Relaxed structures from a DFT study of S on N's site at the threading edge (a-type) dislocation in GaN (P63mc)

They can include metastable forms and reference structures, such as a clean host or a free molecule. Learned potentials proposed many of the starting structures, and made any amorphous part.

The defect in the perfect supercell (Ga336N335S, charge +1), relaxed in r2SCAN:
672
Lattice="17.5099 -19.2996 0 20.6935 19.2996 0 0 0 10.3674" pbc="T T T"
Ga 17.51 -11.929 0.003
Ga 3.198 1.83 0.003
Ga 35.005 1.829 0.003
Ga 17.51 -17.751 0.099
Ga 15.668 -14.56 0.099
Ga 19.352 -14.559 0.099
N 9.546 -9.188 1.948
N 22.292 -9.182 1.95
N 25.474 -9.187 1.948
N 7.957 -6.433 1.948
N 11.139 -6.429 1.948
N 14.325 -6.43 1.949
N 17.51 -6.43 1.949
N 20.695 -6.43 1.948
N 23.881 -6.429 1.948
N 27.063 -6.432 1.947
N 30.245 -6.434 1.947
N 6.367 -3.678 1.949
N 9.55 -3.675 1.948
N 12.734 -3.675 1.948
N 15.918 -3.674 1.948
N 19.102 -3.674 1.947
N 22.286 -3.674 1.947
N 25.47 -3.674 1.947
N 28.653 -3.676 1.948
N 31.835 -3.679 1.948
N 7.96 -0.919 1.949
N 11.144 -0.919 1.948
N 14.327 -0.918 1.947
N 17.51 -0.918 1.947
N 20.694 -0.919 1.946
N 23.877 -0.918 1.947
N 27.06 -0.919 1.948
N 30.243 -0.92 1.949
N 9.554 1.839 1.948
N 12.736 1.838 1.947
N 15.919 1.838 1.946
N 19.102 1.838 1.946
N 22.285 1.838 1.946
N 25.467 1.838 1.947
N 28.65 1.838 1.948
N 7.969 4.598 1.95
N 11.148 4.596 1.948
N 14.329 4.595 1.947
N 17.511 4.594 1.946
N 20.693 4.594 1.946
N 23.874 4.595 1.947
N 27.055 4.595 1.948
N 30.235 4.597 1.95
N 9.556 7.354 1.948
N 12.737 7.352 1.947
N 15.919 7.351 1.946
N 19.102 7.35 1.946
N 22.284 7.35 1.947
N 25.466 7.351 1.947
N 28.648 7.353 1.948
N 11.145 10.11 1.947
N 14.327 10.107 1.947
N 17.51 10.106 1.947
N 20.693 10.106 1.947
N 23.876 10.106 1.947
N 27.058 10.108 1.948
N 15.917 12.861 1.948
N 19.101 12.861 1.948
N 22.285 12.861 1.948
N 25.469 12.862 1.948
N 17.507 15.614 1.95
N 23.879 15.614 1.95
N 17.51 -17.498 2
N 15.886 -14.686 2
N 19.133 -14.686 2
N 22.301 -14.7 1.951
N 11.135 -11.943 1.951
N 14.315 -11.935 1.951
N 17.51 -11.942 1.952
N 20.705 -11.935 1.951
N 23.885 -11.943 1.95
N 12.728 -9.183 1.95
N 15.916 -9.186 1.951
N 19.104 -9.186 1.951
N 1.596 -0.934 1.951
N 4.777 -0.922 1.952
N 33.426 -0.923 1.951
N 36.607 -0.935 1.951
N 3.187 1.836 1.952
N 6.371 1.839 1.951
N 31.832 1.838 1.951
N 35.016 1.836 1.952
N 33.412 4.599 1.951
N 20.693 15.615 1.95
Ga 14.287 -15.636 2.609
Ga 17.51 -15.623 2.571
Ga 20.733 -15.636 2.609
Ga 12.721 -12.859 2.592
Ga 22.299 -12.858 2.592
Ga 15.909 -12.825 2.609
Ga 19.111 -12.825 2.609
Ga 11.135 -10.103 2.589
Ga 14.318 -10.091 2.593
Ga 17.51 -10.092 2.591
Ga 20.703 -10.091 2.593
Ga 23.885 -10.102 2.589
Ga 27.066 -10.107 2.587
Ga 28.654 -7.352 2.586
Ga 9.548 -7.349 2.587
Ga 12.731 -7.342 2.588
Ga 15.917 -7.342 2.589
Ga 19.104 -7.342 2.588
Ga 22.29 -7.342 2.588
Ga 25.472 -7.348 2.587
Ga 4.78 -4.604 2.588
Ga 7.961 -4.596 2.587
Ga 11.143 -4.591 2.587
Ga 14.327 -4.59 2.587
Ga 17.511 -4.589 2.587
Ga 20.695 -4.589 2.587
Ga 23.879 -4.59 2.586
Ga 27.06 -4.594 2.586
Ga 30.242 -4.598 2.587
Ga 3.194 -1.854 2.593
Ga 35.009 -1.855 2.593
Ga 6.374 -1.843 2.589
Ga 9.555 -1.838 2.587
Ga 12.737 -1.836 2.586
Ga 15.919 -1.835 2.586
Ga 19.102 -1.835 2.586
Ga 22.285 -1.836 2.586
Ga 25.467 -1.837 2.586
Ga 28.648 -1.84 2.587
Ga 31.829 -1.844 2.588
Ga 1.622 0.891 2.609
Ga 4.789 0.912 2.591
Ga 7.968 0.917 2.589
Ga 11.148 0.919 2.587
Ga 14.329 0.92 2.586
Ga 17.511 0.92 2.585
Ga 20.693 0.92 2.585
Ga 23.875 0.919 2.586
Ga 27.056 0.918 2.587
Ga 30.235 0.916 2.588
Ga 33.414 0.911 2.591
Ga 36.581 0.891 2.609
Ga 6.387 3.676 2.593
Ga 9.562 3.676 2.588
Ga 12.74 3.676 2.586
Ga 15.921 3.675 2.585
Ga 19.102 3.675 2.585
Ga 22.283 3.675 2.585
Ga 25.463 3.675 2.586
Ga 28.641 3.675 2.588
Ga 31.816 3.675 2.593
Ga 7.969 6.437 2.589
Ga 11.149 6.434 2.587
Ga 14.329 6.432 2.586
Ga 17.511 6.431 2.585
Ga 20.692 6.431 2.585
Ga 23.874 6.431 2.586
Ga 27.055 6.433 2.587
Ga 30.235 6.436 2.589
Ga 12.737 9.189 2.586
Ga 15.918 9.187 2.586
Ga 19.101 9.186 2.586
Ga 22.284 9.186 2.586
Ga 25.466 9.188 2.586
Ga 28.648 9.191 2.587
Ga 14.325 11.943 2.586
Ga 17.508 11.941 2.587
Ga 20.693 11.94 2.587
Ga 23.877 11.942 2.587
Ga 27.061 11.944 2.587
Ga 15.912 14.695 2.588
Ga 19.099 14.694 2.589
Ga 22.287 14.694 2.589
Ga 20.693 17.446 2.592
N 14.303 -15.632 4.547
N 17.51 -15.623 4.538
N 20.716 -15.631 4.547
N 12.731 -12.864 4.544
N 22.289 -12.863 4.544
N 15.914 -12.842 4.547
N 19.106 -12.842 4.547
N 11.14 -10.107 4.541
N 14.322 -10.1 4.544
N 17.51 -10.103 4.545
N 20.698 -10.1 4.544
N 23.88 -10.106 4.541
N 27.063 -10.108 4.54
N 9.55 -7.351 4.54
N 25.47 -7.35 4.54
N 28.653 -7.352 4.539
N 12.733 -7.347 4.541
N 15.918 -7.348 4.541
N 19.102 -7.348 4.541
N 22.288 -7.346 4.54
N 4.778 -4.6 4.541
N 7.96 -4.595 4.54
N 11.143 -4.592 4.54
N 14.326 -4.592 4.54
N 17.51 -4.593 4.54
N 20.694 -4.592 4.539
N 23.878 -4.592 4.539
N 27.061 -4.594 4.539
N 30.243 -4.596 4.54
N 3.189 -1.846 4.544
N 6.37 -1.84 4.542
N 9.552 -1.837 4.54
N 12.736 -1.837 4.539
N 15.919 -1.837 4.539
N 19.102 -1.837 4.539
N 22.285 -1.837 4.538
N 25.468 -1.837 4.539
N 28.651 -1.839 4.54
N 31.833 -1.84 4.541
N 35.014 -1.846 4.544
N 1.61 0.904 4.547
N 4.78 0.917 4.545
N 7.963 0.918 4.541
N 11.145 0.919 4.54
N 14.328 0.919 4.539
N 17.51 0.919 4.538
N 20.693 0.919 4.538
N 23.876 0.919 4.538
N 27.058 0.919 4.539
N 30.241 0.918 4.541
N 33.423 0.916 4.545
N 36.593 0.903 4.547
N 6.377 3.676 4.544
N 9.557 3.675 4.54
N 12.738 3.676 4.539
N 15.919 3.675 4.538
N 19.102 3.675 4.538
N 22.284 3.675 4.538
N 25.466 3.675 4.539
N 28.647 3.675 4.54
N 31.827 3.675 4.544
N 7.963 6.435 4.541
N 11.145 6.433 4.539
N 14.328 6.432 4.538
N 17.51 6.432 4.538
N 20.693 6.432 4.538
N 23.876 6.432 4.539
N 27.058 6.433 4.54
N 30.241 6.434 4.541
N 12.735 9.189 4.539
N 15.918 9.188 4.538
N 19.101 9.188 4.539
N 22.285 9.188 4.539
N 25.468 9.189 4.539
N 28.651 9.19 4.54
N 14.325 11.945 4.539
N 17.509 11.944 4.539
N 20.693 11.944 4.54
N 23.877 11.945 4.54
N 27.061 11.946 4.54
N 15.915 14.699 4.54
N 19.101 14.7 4.541
N 22.286 14.7 4.541
N 20.693 17.457 4.544
Ga 17.51 -17.5 5.126
Ga 15.885 -14.685 5.126
Ga 19.135 -14.685 5.126
Ga 22.307 -14.698 5.186
Ga 11.132 -11.942 5.181
Ga 14.311 -11.931 5.186
Ga 17.51 -11.931 5.192
Ga 20.709 -11.931 5.186
Ga 23.888 -11.941 5.18
Ga 9.545 -9.187 5.179
Ga 12.726 -9.18 5.18
Ga 15.916 -9.18 5.182
Ga 19.105 -9.18 5.182
Ga 22.294 -9.179 5.18
Ga 25.475 -9.186 5.179
Ga 7.958 -6.433 5.179
Ga 11.139 -6.428 5.179
Ga 14.325 -6.427 5.179
Ga 17.51 -6.426 5.179
Ga 20.696 -6.426 5.179
Ga 23.881 -6.427 5.178
Ga 27.063 -6.431 5.178
Ga 30.244 -6.435 5.178
Ga 6.37 -3.68 5.18
Ga 9.552 -3.675 5.179
Ga 12.735 -3.673 5.178
Ga 15.919 -3.672 5.178
Ga 19.103 -3.672 5.178
Ga 22.286 -3.673 5.178
Ga 25.47 -3.674 5.178
Ga 28.651 -3.677 5.178
Ga 31.833 -3.681 5.179
Ga 1.597 -0.94 5.186
Ga 4.782 -0.925 5.182
Ga 7.964 -0.921 5.18
Ga 11.146 -0.918 5.178
Ga 14.328 -0.917 5.178
Ga 17.511 -0.917 5.177
Ga 20.693 -0.917 5.177
Ga 23.876 -0.918 5.177
Ga 27.058 -0.919 5.178
Ga 30.239 -0.922 5.179
Ga 33.421 -0.926 5.182
Ga 36.605 -0.941 5.186
Ga 3.197 1.831 5.192
Ga 6.377 1.836 5.182
Ga 9.557 1.838 5.179
Ga 12.738 1.838 5.178
Ga 15.92 1.838 5.177
Ga 19.102 1.838 5.177
Ga 22.284 1.838 5.177
Ga 25.465 1.838 5.178
Ga 28.646 1.837 5.179
Ga 31.826 1.835 5.182
Ga 35.006 1.83 5.192
Ga 7.973 4.598 5.18
Ga 11.15 4.596 5.178
Ga 14.33 4.595 5.177
Ga 17.511 4.594 5.177
Ga 20.692 4.594 5.177
Ga 23.873 4.594 5.177
Ga 27.053 4.595 5.178
Ga 30.231 4.597 5.18
Ga 33.406 4.601 5.186
Ga 19.101 7.349 5.177
Ga 22.283 7.35 5.177
Ga 9.558 7.355 5.179
Ga 12.738 7.352 5.178
Ga 15.92 7.35 5.177
Ga 25.465 7.351 5.178
Ga 28.646 7.354 5.179
Ga 11.146 10.11 5.178
Ga 14.327 10.106 5.178
Ga 17.51 10.105 5.178
Ga 20.692 10.104 5.178
Ga 23.875 10.105 5.178
Ga 27.058 10.108 5.178
Ga 15.916 12.859 5.178
Ga 19.101 12.858 5.179
Ga 22.285 12.858 5.179
Ga 25.469 12.86 5.179
Ga 17.505 15.61 5.18
Ga 20.693 15.611 5.18
Ga 23.881 15.611 5.18
N 17.51 -17.499 7.082
N 15.886 -14.685 7.082
N 19.134 -14.685 7.082
N 22.297 -14.7 7.138
N 11.136 -11.944 7.134
N 14.317 -11.939 7.138
N 17.51 -11.948 7.147
N 20.703 -11.939 7.138
N 23.884 -11.943 7.134
N 9.547 -9.188 7.132
N 12.728 -9.184 7.132
N 15.918 -9.188 7.135
N 19.102 -9.187 7.135
N 22.292 -9.184 7.132
N 25.473 -9.187 7.132
N 7.957 -6.433 7.132
N 11.14 -6.43 7.132
N 14.325 -6.431 7.132
N 17.51 -6.431 7.132
N 20.695 -6.431 7.132
N 23.881 -6.429 7.131
N 27.063 -6.432 7.131
N 30.245 -6.434 7.131
N 6.367 -3.677 7.133
N 9.55 -3.675 7.132
N 12.734 -3.675 7.131
N 15.918 -3.675 7.131
N 19.102 -3.675 7.131
N 22.286 -3.675 7.131
N 25.47 -3.674 7.131
N 28.653 -3.676 7.131
N 31.836 -3.678 7.132
N 1.593 -0.931 7.138
N 4.777 -0.92 7.135
N 7.96 -0.919 7.133
N 11.143 -0.919 7.131
N 14.327 -0.918 7.131
N 17.51 -0.919 7.13
N 20.694 -0.919 7.13
N 23.877 -0.918 7.13
N 27.06 -0.919 7.131
N 30.243 -0.92 7.132
N 33.426 -0.92 7.135
N 36.609 -0.931 7.138
N 3.183 1.839 7.147
N 6.369 1.838 7.135
N 9.553 1.838 7.132
N 12.736 1.838 7.131
N 15.919 1.838 7.13
N 19.102 1.838 7.13
N 22.285 1.838 7.13
N 25.467 1.838 7.131
N 28.651 1.838 7.132
N 31.834 1.837 7.135
N 35.021 1.839 7.147
N 7.968 4.598 7.132
N 11.148 4.596 7.131
N 14.329 4.595 7.13
N 17.511 4.594 7.13
N 20.693 4.594 7.13
N 23.875 4.595 7.13
N 27.056 4.595 7.131
N 30.236 4.597 7.132
N 33.417 4.599 7.138
N 9.556 7.354 7.132
N 12.737 7.352 7.13
N 15.919 7.351 7.13
N 19.102 7.35 7.13
N 22.284 7.35 7.13
N 25.466 7.351 7.131
N 28.648 7.353 7.132
N 11.145 10.11 7.131
N 14.327 10.107 7.13
N 17.51 10.106 7.13
N 20.693 10.106 7.131
N 23.876 10.107 7.131
N 27.058 10.108 7.131
N 15.917 12.862 7.131
N 19.101 12.861 7.132
N 22.285 12.861 7.132
N 25.469 12.862 7.131
N 17.508 15.615 7.132
N 20.693 15.615 7.134
N 23.878 15.615 7.132
Ga 17.51 -15.623 7.444
Ga 14.309 -15.62 7.765
Ga 20.711 -15.619 7.765
Ga 12.721 -12.859 7.774
Ga 15.907 -12.853 7.765
Ga 19.113 -12.853 7.765
Ga 22.299 -12.858 7.774
Ga 11.136 -10.103 7.771
Ga 14.319 -10.093 7.77
Ga 17.51 -10.097 7.776
Ga 20.701 -10.093 7.77
Ga 23.885 -10.102 7.771
Ga 27.066 -10.107 7.77
Ga 28.654 -7.352 7.77
Ga 9.549 -7.349 7.771
Ga 12.731 -7.343 7.771
Ga 15.918 -7.343 7.772
Ga 19.103 -7.343 7.771
Ga 22.29 -7.342 7.77
Ga 25.472 -7.348 7.77
Ga 4.78 -4.603 7.771
Ga 7.961 -4.596 7.771
Ga 11.143 -4.591 7.77
Ga 14.327 -4.59 7.77
Ga 17.511 -4.589 7.77
Ga 20.695 -4.59 7.77
Ga 23.879 -4.59 7.77
Ga 27.06 -4.594 7.77
Ga 30.242 -4.598 7.77
Ga 3.193 -1.852 7.77
Ga 35.01 -1.853 7.77
Ga 6.373 -1.842 7.772
Ga 9.554 -1.838 7.771
Ga 12.737 -1.836 7.77
Ga 15.919 -1.835 7.769
Ga 19.102 -1.835 7.769
Ga 22.285 -1.836 7.769
Ga 25.468 -1.837 7.769
Ga 28.649 -1.84 7.77
Ga 31.83 -1.843 7.771
Ga 1.597 0.903 7.765
Ga 4.785 0.914 7.776
Ga 7.967 0.917 7.772
Ga 11.148 0.919 7.77
Ga 14.329 0.92 7.769
Ga 17.511 0.92 7.769
Ga 20.693 0.92 7.769
Ga 23.875 0.919 7.769
Ga 27.056 0.918 7.77
Ga 30.237 0.916 7.771
Ga 33.418 0.913 7.776
Ga 36.606 0.902 7.765
Ga 6.385 3.676 7.77
Ga 9.562 3.676 7.77
Ga 12.74 3.676 7.769
Ga 15.92 3.676 7.769
Ga 19.102 3.675 7.769
Ga 22.283 3.675 7.769
Ga 25.463 3.675 7.769
Ga 28.642 3.675 7.77
Ga 31.819 3.674 7.77
Ga 7.969 6.436 7.771
Ga 11.149 6.434 7.77
Ga 14.329 6.432 7.769
Ga 17.511 6.431 7.769
Ga 20.692 6.431 7.769
Ga 23.874 6.431 7.769
Ga 27.055 6.433 7.77
Ga 30.235 6.435 7.771
Ga 12.737 9.189 7.769
Ga 15.918 9.187 7.769
Ga 19.101 9.186 7.769
Ga 22.284 9.186 7.769
Ga 25.466 9.188 7.77
Ga 28.648 9.191 7.77
Ga 14.325 11.943 7.77
Ga 17.508 11.941 7.77
Ga 20.693 11.94 7.77
Ga 23.877 11.942 7.77
Ga 27.061 11.944 7.77
Ga 15.913 14.696 7.77
Ga 19.099 14.694 7.771
Ga 22.287 14.694 7.771
Ga 20.693 17.445 7.774
N 14.265 -15.62 9.728
S 17.51 -15.623 9.713
N 20.755 -15.62 9.727
N 12.721 -12.859 9.729
N 22.299 -12.858 9.729
N 15.885 -12.814 9.728
N 19.135 -12.814 9.727
N 11.138 -10.103 9.725
N 14.315 -10.077 9.723
N 17.51 -10.102 9.729
N 20.705 -10.077 9.723
N 23.883 -10.102 9.725
N 27.064 -10.108 9.723
N 28.653 -7.352 9.723
N 9.55 -7.349 9.724
N 12.73 -7.339 9.723
N 15.919 -7.345 9.725
N 19.102 -7.344 9.725
N 22.29 -7.339 9.723
N 25.471 -7.348 9.723
N 4.783 -4.606 9.723
N 7.961 -4.595 9.724
N 11.142 -4.59 9.723
N 14.327 -4.591 9.723
N 17.51 -4.591 9.723
N 20.694 -4.591 9.723
N 23.879 -4.59 9.722
N 27.06 -4.594 9.723
N 30.242 -4.597 9.723
N 3.205 -1.864 9.723
N 34.998 -1.864 9.723
N 6.373 -1.841 9.725
N 9.554 -1.837 9.723
N 12.736 -1.837 9.723
N 15.919 -1.836 9.722
N 19.102 -1.836 9.722
N 22.285 -1.836 9.722
N 25.468 -1.836 9.722
N 28.649 -1.839 9.723
N 31.83 -1.842 9.725
N 1.62 0.864 9.728
N 4.781 0.916 9.729
N 7.965 0.917 9.725
N 11.146 0.918 9.723
N 14.328 0.919 9.722
N 17.511 0.919 9.722
N 20.693 0.919 9.722
N 23.875 0.919 9.722
N 27.057 0.918 9.723
N 30.238 0.916 9.725
N 33.422 0.915 9.729
N 36.583 0.864 9.728
N 6.401 3.671 9.722
N 9.564 3.674 9.723
N 12.74 3.675 9.722
N 15.92 3.675 9.722
N 19.102 3.675 9.722
N 22.283 3.675 9.722
N 25.463 3.675 9.722
N 28.639 3.674 9.723
N 31.803 3.67 9.722
N 7.968 6.435 9.725
N 11.147 6.433 9.723
N 14.328 6.432 9.722
N 17.51 6.432 9.722
N 20.693 6.432 9.722
N 23.875 6.432 9.722
N 27.056 6.432 9.723
N 30.236 6.434 9.725
N 12.735 9.189 9.722
N 15.918 9.188 9.722
N 19.101 9.187 9.722
N 22.285 9.188 9.722
N 25.468 9.188 9.723
N 28.65 9.19 9.723
N 14.323 11.943 9.722
N 17.508 11.942 9.723
N 20.693 11.942 9.723
N 23.878 11.943 9.723
N 27.063 11.944 9.723
N 15.91 14.693 9.723
N 19.099 14.696 9.725
N 22.288 14.696 9.725
N 20.693 17.446 9.729
Ga 22.355 -14.696 10.366
Ga 11.123 -11.936 10.365
Ga 14.285 -11.891 10.366
Ga 20.735 -11.89 10.366
Ga 23.897 -11.935 10.365
Ga 9.543 -9.185 10.363
Ga 12.719 -9.168 10.365
Ga 15.916 -9.175 10.366
Ga 19.105 -9.174 10.366
Ga 22.302 -9.168 10.365
Ga 25.478 -9.183 10.363
Ga 7.957 -6.433 10.362
Ga 11.137 -6.425 10.363
Ga 14.324 -6.425 10.363
Ga 17.51 -6.423 10.363
Ga 20.696 -6.424 10.363
Ga 23.884 -6.423 10.362
Ga 27.064 -6.431 10.362
Ga 30.244 -6.436 10.362
Ga 6.371 -3.681 10.363
Ga 9.552 -3.674 10.362
Ga 12.735 -3.672 10.362
Ga 15.919 -3.671 10.362
Ga 19.103 -3.671 10.362
Ga 22.286 -3.672 10.361
Ga 25.47 -3.673 10.362
Ga 28.651 -3.677 10.362
Ga 31.831 -3.682 10.363
Ga 1.619 -0.983 10.366
Ga 36.583 -0.983 10.366
Ga 4.787 -0.928 10.366
Ga 7.966 -0.922 10.363
Ga 11.147 -0.919 10.362
Ga 14.328 -0.917 10.361
Ga 17.511 -0.917 10.361
Ga 20.694 -0.917 10.361
Ga 23.876 -0.918 10.361
Ga 27.057 -0.919 10.362
Ga 30.237 -0.923 10.363
Ga 33.416 -0.929 10.366
Ga 6.381 1.834 10.366
Ga 9.559 1.837 10.363
Ga 12.739 1.838 10.361
Ga 15.92 1.838 10.361
Ga 19.102 1.838 10.361
Ga 22.283 1.838 10.361
Ga 25.464 1.838 10.361
Ga 28.644 1.836 10.363
Ga 31.822 1.832 10.366
Ga 7.986 4.598 10.364
Ga 11.155 4.596 10.362
Ga 14.331 4.595 10.361
Ga 17.511 4.594 10.361
Ga 20.692 4.594 10.361
Ga 23.872 4.594 10.361
Ga 27.049 4.595 10.362
Ga 30.217 4.597 10.365
Ga 33.358 4.603 10.366
Ga 15.92 7.35 10.361
Ga 19.101 7.349 10.361
Ga 22.283 7.349 10.361
Ga 9.562 7.356 10.363
Ga 12.739 7.352 10.361
Ga 25.464 7.351 10.362
Ga 28.642 7.354 10.363
Ga 11.147 10.11 10.362
Ga 14.327 10.105 10.361
Ga 17.509 10.103 10.361
Ga 20.692 10.103 10.362
Ga 23.875 10.104 10.362
Ga 27.057 10.107 10.362
Ga 15.914 12.855 10.362
Ga 19.1 12.854 10.363
Ga 22.285 12.855 10.363
Ga 25.471 12.857 10.363
Ga 17.499 15.598 10.364
Ga 20.693 15.6 10.365
Ga 23.887 15.599 10.365
